Relaxed structures from a DFT study of P substituting for Cu at the (211) twin boundary in θ-CuAl2

They can include metastable forms and reference structures, such as a clean host or a free molecule. Learned potentials proposed many of the starting structures, and made any amorphous part.

A bicrystal and its third vector (Al96Cu47P), relaxed in r2SCAN:
144
Lattice="6.8402 -4.8015 0.003 1.689 9.603 -0.0111 -0.0094 -0.0308 28.1489" pbc="T T T"
Cu 1.469 2.08 0.715
Cu 2.311 6.881 0.713
Al 4.461 -0.744 1.032
Al 5.309 4.055 1.02
Al 5.981 -3.617 1.327
Al 6.821 1.186 1.314
Al 1.543 -0.368 1.503
Al 2.383 4.435 1.493
Al 3.811 1.884 1.701
Al 4.651 6.686 1.703
Cu 6.789 -1.253 1.835
Cu 7.638 3.551 1.824
Cu 5.329 0.292 3.063
Cu 6.173 5.097 3.059
Al 1.464 2.051 3.261
Al 2.306 6.854 3.262
Al 5.314 -2.189 3.726
Al 3.003 -0.576 3.692
Al 6.156 2.613 3.705
Al 3.849 4.225 3.679
Al 7.638 -0.092 4.023
Al 8.481 4.709 4.013
Cu 3.807 1.753 4.24
Cu 4.651 6.556 4.24
Cu 2.291 3.206 5.406
Cu 3.133 8.008 5.408
Al 5.297 0.214 5.617
Al 6.14 5.019 5.612
Al 7.635 2.358 5.938
Al 6.798 -2.444 5.959
Al 2.3 0.743 6.055
Al 3.151 5.542 6.052
Al 3.794 -1.902 6.372
Al 4.644 2.899 6.358
Cu 7.642 -0.112 6.577
Cu 8.474 4.681 6.57
Cu 6.135 1.357 7.734
Cu 5.281 -3.452 7.758
Al 2.291 3.148 7.965
Al 3.121 7.935 7.96
Al 3.784 0.497 8.281
Al 4.62 5.291 8.293
Al 6.121 -1.117 8.356
Al 6.971 3.674 8.373
Al 0.797 1.021 8.682
Al 1.63 5.806 8.724
Cu 3.775 -1.976 8.929
Cu 4.635 2.832 8.916
Cu 2.27 -0.531 10.108
Cu 3.143 4.287 10.128
Al 5.261 -3.512 10.282
Al 6.145 1.327 10.293
Al 0.785 3.42 10.537
Al 1.618 8.197 10.597
Al 3.111 1.808 10.676
Al 4.004 6.598 10.748
Al 4.62 -0.761 11.022
Al 5.474 3.963 11.079
Cu 0.771 0.945 11.217
Cu 1.62 5.724 11.295
Cu 6.065 -2.315 12.295
Cu 6.985 2.445 12.484
Al 2.29 -0.55 12.667
Al 3.094 4.1 12.713
Al 4.627 1.659 12.879
Al 7.774 4.837 12.9
Al 6.977 -0.139 12.97
Al 5.524 6.52 13.064
Al 2.575 6.793 13.247
Al 1.482 1.995 13.327
Cu 4.603 -0.711 13.612
Cu 5.448 4.037 13.65
Cu 6.221 -2.115 14.761
P 6.983 2.611 14.901
Al 3.234 0.751 15.061
Al 4.078 5.519 15.118
Al 2.615 8.404 15.326
Al 1.678 3.617 15.404
Al 7.024 5.164 15.537
Al 6.116 0.278 15.56
Al 3.895 -1.886 15.775
Al 4.647 2.878 15.816
Cu 0.895 1.217 15.875
Cu 1.735 6.073 15.935
Cu 2.385 -0.306 17.133
Cu 3.19 4.494 17.162
Al 6.237 -2.096 17.351
Al 7.107 2.761 17.517
Al 5.546 5.332 17.73
Al 4.699 0.551 17.758
Al 2.356 2.165 17.798
Al 3.205 6.987 17.788
Al 0.078 0.086 18.084
Al 0.87 4.855 18.105
Cu 3.88 -1.795 18.316
Cu 4.723 3.017 18.331
Cu 5.394 -3.251 19.495
Cu 6.217 1.545 19.536
Al 2.384 -0.264 19.701
Al 3.226 4.553 19.713
Al 0.893 2.401 20.03
Al 1.744 7.192 20.046
Al 5.381 -0.793 20.145
Al 6.217 4.029 20.152
Al 4.736 6.665 20.446
Al 3.874 1.852 20.456
Cu 0.046 0.074 20.657
Cu 0.887 4.871 20.674
Cu 2.395 3.4 21.836
Cu 3.242 8.208 21.829
Al 5.396 -3.18 22.061
Al 6.245 1.621 22.077
Al 3.903 -0.541 22.396
Al 1.564 1.077 22.446
Al 4.74 4.258 22.393
Al 2.408 5.878 22.448
Al 6.889 -1.054 22.816
Al 7.737 3.757 22.799
Cu 3.901 1.924 23.006
Cu 4.746 6.73 22.997
Cu 5.391 0.483 24.208
Cu 6.238 5.289 24.204
Al 2.403 3.446 24.37
Al 3.25 8.253 24.366
Al 7.731 1.363 24.649
Al 6.891 -3.441 24.657
Al 4.519 -1.842 24.86
Al 5.364 2.961 24.853
Al 3.063 0.759 25.135
Al 3.909 5.561 25.131
Cu 6.898 -0.958 25.369
Cu 7.742 3.845 25.354
Cu 1.577 2.292 26.419
Cu 2.425 7.095 26.414
Al 5.422 0.624 26.797
Al 6.265 5.42 26.795
Al 2.977 -1.771 27.133
Al 0.704 0.034 27.072
Al 3.817 3.029 27.125
Al 1.546 4.838 27.075
Al 6.165 -2.029 27.443
Al 7.015 2.773 27.43
Cu 3.079 0.655 27.695
Cu 3.923 5.458 27.694

A bicrystal and its third vector (Al48Cu23P), relaxed in r2SCAN:
72
Lattice="7.6847 0 0.0016 0.8445 4.8015 -0.0054 0.0057 -0.0323 28.2091" pbc="T T T"
Cu 1.471 2.066 0.721
Al 5.313 4.045 1.025
Al 6.834 1.168 1.327
Al 2.387 4.419 1.496
Al 3.808 1.872 1.709
Cu 7.637 3.534 1.838
Cu 5.329 0.281 3.072
Al 1.463 2.035 3.269
Al 6.16 2.6 3.723
Al 3.848 4.213 3.692
Al 8.482 4.7 4.023
Cu 3.807 1.741 4.249
Cu 2.289 3.195 5.419
Al 5.29 0.201 5.632
Al 7.635 2.347 5.964
Al 2.3 0.733 6.07
Al 4.636 2.885 6.381
Cu 8.475 4.677 6.578
Cu 6.122 1.345 7.764
Al 2.281 3.139 7.978
Al 3.768 0.494 8.301
Al 6.967 3.674 8.383
Al 0.787 1.019 8.711
Cu 4.627 2.829 8.952
Cu 3.116 4.29 10.128
Al 6.121 1.309 10.308
Al 0.764 3.418 10.587
Al 3.093 1.816 10.699
Al 5.458 4.005 11.077
Cu 0.761 0.957 11.271
Cu 6.938 2.47 12.459
Al 3.103 4.212 12.694
Al 4.581 1.669 12.939
Al 7.738 4.781 12.876
Al 1.645 2.012 13.29
Cu 5.423 4.04 13.658
P 7.032 2.584 14.871
Al 3.25 0.727 15.128
Al 1.77 3.637 15.383
Al 6.183 0.269 15.554
Al 4.696 2.875 15.844
Cu 0.915 1.26 15.978
Cu 3.249 4.5 17.203
Al 7.143 2.728 17.557
Al 4.755 0.518 17.764
Al 2.381 2.18 17.847
Al 0.084 0.059 18.143
Cu 4.755 2.991 18.36
Cu 6.246 1.516 19.576
Al 3.259 4.527 19.764
Al 0.928 2.375 20.105
Al 6.248 3.994 20.197
Al 3.906 1.838 20.512
Cu 0.071 0.052 20.731
Cu 2.423 3.38 21.896
Al 6.269 1.602 22.127
Al 4.771 4.234 22.442
Al 1.592 1.052 22.507
Al 7.762 3.729 22.862
Cu 3.928 1.902 23.066
Cu 5.42 0.462 24.266
Al 2.435 3.428 24.431
Al 7.765 1.345 24.707
Al 5.398 2.937 24.908
Al 3.091 0.732 25.199
Cu 7.772 3.826 25.419
Cu 1.61 2.275 26.48
Al 5.455 0.606 26.858
Al 0.736 0.019 27.136
Al 3.85 3.016 27.184
Al 7.05 2.754 27.5
Cu 3.114 0.641 27.759
